Relaxed crystal structures

TbFe4P12 (Im-3), relaxed in r2SCAN:
{"group": "Im-3", "cell": {"a": 7.757}, "sites": [["Tb", "2a", 0, 0, 0], ["Fe", "8c", 0.25, 0.25, 0.25], ["P", "24g", 0, 0.15, 0.3522]]}

TbFeB4 (Pbam), relaxed in r2SCAN:
{"group": "Pbam", "cell": {"a": 5.904, "b": 11.434, "c": 3.428}, "sites": [["Tb", "4g", 0.1268, 0.1504, 0], ["Fe", "4g", 0.1281, 0.4164, 0], ["B", "4h", 0.2802, 0.3168, 0.5], ["B", "4h", 0.3608, 0.4671, 0.5], ["B", "4h", 0.3878, 0.0464, 0.5], ["B", "4h", 0.4774, 0.1901, 0.5]]}

Tb6FeSb2 (P-62m), relaxed in r2SCAN:
{"group": "P-62m", "cell": {"a": 8.256, "c": 4.177}, "sites": [["Tb", "3f", 0.2375, 0, 0], ["Tb", "3g", 0.5953, 0, 0.5], ["Fe", "1b", 0, 0, 0.5], ["Sb", "2c", "1/3", "2/3", 0]]}

TbFeAl2 (Cmcm), relaxed in r2SCAN:
{"group": "Cmcm", "cell": {"a": 4.092, "b": 10.355, "c": 6.98}, "sites": [["Tb", "4c", 0, 0.0668, 0.25], ["Fe", "4c", 0, 0.789, 0.25], ["Al", "8f", 0, 0.3495, 0.0556]]}

Tb2Fe2NiSi5 (Ibam), relaxed in r2SCAN:
{"group": "Ibam", "cell": {"a": 9.392, "b": 11.67, "c": 5.48}, "sites": [["Tb", "8j", 0.2676, 0.3638, 0], ["Fe", "8j", 0.0918, 0.1418, 0], ["Ni", "4b", 0.5, 0, 0.25], ["Si", "4a", 0, 0, 0.25], ["Si", "8g", 0, 0.2853, 0.25], ["Si", "8j", 0.3324, 0.1002, 0]]}

Tb2FeSi2 (C2/m), relaxed in r2SCAN:
{"group": "C2/m", "cell": {"a": 10.576, "b": 4.179, "c": 10.084, "beta": 118.67}, "sites": [["Tb", "4i", 1.0012, 0, 0.3272], ["Tb", "4i", 0.1889, 0, 0.1078], ["Fe", "4i", 0.2742, 0, 0.6316], ["Si", "4i", 0.3499, 0, 0.436], ["Si", "4i", 0.4948, 0, 0.1207]]}

TbFeSi2 (P21/m), relaxed in r2SCAN:
{"group": "P2_1/m", "cell": {"a": 4.262, "b": 3.963, "c": 7.962, "beta": 103.65}, "sites": [["Tb", "2e", 0.3924, 0.25, 0.7922], ["Fe", "2e", 0.1145, 0.25, 0.3886], ["Si", "2e", 0.0446, 0.25, 0.097], ["Si", "2e", 0.673, 0.25, 0.4952]]}

CaTbFe2Si4 (Pm), relaxed in PBEsol:
{"group": "Pm", "cell": {"a": 4.289, "b": 3.907, "c": 7.914, "beta": 103.67}, "sites": [["Tb", "1a", 0.392, 0, 0.792], ["Ca", "1b", 0.5899, 0.5, 0.2001], ["Fe", "1a", 0.1142, 0, 0.3914], ["Fe", "1b", 0.8819, 0.5, 0.6082], ["Si", "1a", 0.0341, 0, 0.0957], ["Si", "1b", 0.9488, 0.5, 0.8991], ["Si", "1a", 0.6696, 0, 0.4922], ["Si", "1b", 0.3255, 0.5, 0.5036]]}

CaTbFeCoSi4 (P21/m), relaxed in r2SCAN:
{"group": "P2_1/m", "cell": {"a": 8.662, "b": 3.928, "c": 7.956, "beta": 103.07}, "sites": [["Ca", "2e", 0.9527, 0.25, 0.8001], ["Tb", "2e", 0.4486, 0.25, 0.7939], ["Fe", "2e", 0.8049, 0.25, 0.3897], ["Co", "2e", 0.3118, 0.25, 0.3917], ["Si", "2e", 0.7639, 0.25, 0.0917], ["Si", "2e", 0.2747, 0.25, 0.0985], ["Si", "2e", 0.0842, 0.25, 0.4886], ["Si", "2e", 0.5849, 0.25, 0.4921]]}

TbScFe2Si4 (P21/m), relaxed in r2SCAN:
{"group": "P2_1/m", "cell": {"a": 8.407, "b": 3.913, "c": 7.778, "beta": 103.65}, "sites": [["Tb", "2e", 0.9466, 0.25, 0.7953], ["Sc", "2e", 0.4452, 0.25, 0.786], ["Fe", "2e", 0.804, 0.25, 0.3902], ["Fe", "2e", 0.3081, 0.25, 0.3915], ["Si", "2e", 0.7587, 0.25, 0.0977], ["Si", "2e", 0.2842, 0.25, 0.0987], ["Si", "2e", 0.0852, 0.25, 0.4955], ["Si", "2e", 0.5842, 0.25, 0.4956]]}

TbLu3Fe4Si8 (Pm), relaxed in r2SCAN:
{"group": "Pm", "cell": {"a": 4.213, "b": 7.838, "c": 7.817, "beta": 103.65}, "sites": [["Tb", "1a", 0.392, 0, 0.793], ["Lu", "1b", 0.3879, 0.5, 0.7887], ["Lu", "2c", 0.6032, 0.2505, 0.2072], ["Fe", "1a", 0.1073, 0, 0.3881], ["Fe", "1b", 0.1059, 0.5, 0.388], ["Fe", "2c", 0.8817, 0.2512, 0.6071], ["Si", "1a", 0.0407, 0, 0.0977], ["Si", "1b", 0.0381, 0.5, 0.0971], ["Si", "2c", 0.9527, 0.2529, 0.9005], ["Si", "1a", 0.665, 0, 0.4916], ["Si", "1b", 0.6631, 0.5, 0.4921], ["Si", "2c", 0.3245, 0.2504, 0.502]]}

TbLu3Fe4Si8 (Pmm2), relaxed in r2SCAN:
{"group": "Pmm2", "cell": {"a": 3.835, "b": 3.923, "c": 17.204}, "sites": [["Tb", "1a", 0, 0, 0.103], ["Lu", "1b", 0, 0.5, 0.9016], ["Lu", "1c", 0.5, 0, 0.6033], ["Lu", "1d", 0.5, 0.5, 0.4043], ["Fe", "1a", 0, 0, 0.7515], ["Fe", "1b", 0, 0.5, 0.256], ["Fe", "1c", 0.5, 0, 0.2544], ["Fe", "1d", 0.5, 0.5, 0.7535], ["Si", "1a", 0, 0, 0.4687], ["Si", "1b", 0, 0.5, 0.5389], ["Si", "1c", 0.5, 0, 0.9661], ["Si", "1d", 0.5, 0.5, 0.0379], ["Si", "1a", 0, 0, 0.3338], ["Si", "1b", 0, 0.5, 0.6737], ["Si", "1c", 0.5, 0, 0.8314], ["Si", "1d", 0.5, 0.5, 0.1755]]}

TbLu3Fe4Si8 (Pm), relaxed in r2SCAN:
{"group": "Pm", "cell": {"a": 4.222, "b": 3.904, "c": 15.22, "beta": 89.97}, "sites": [["Tb", "1a", 0.046, 0, 0.396], ["Lu", "1b", 0.4962, 0.5, 0.1009], ["Lu", "1b", 0.0436, 0.5, 0.604], ["Lu", "1a", 0.4962, 0, 0.8948], ["Fe", "1a", 0.9292, 0, 0.1919], ["Fe", "1b", 0.6074, 0.5, 0.3022], ["Fe", "1b", 0.9294, 0.5, 0.8035], ["Fe", "1a", 0.6106, 0, 0.6951], ["Si", "1a", -0.0191, 0, 0.0466], ["Si", "1b", 0.5584, 0.5, 0.4506], ["Si", "1b", -0.0198, 0.5, 0.9488], ["Si", "1a", 0.56, 0, 0.5494], ["Si", "1a", 0.4417, 0, 0.2434], ["Si", "1b", 0.0963, 0.5, 0.2495], ["Si", "1b", 0.4415, 0.5, 0.7525], ["Si", "1a", 0.0986, 0, 0.7461]]}
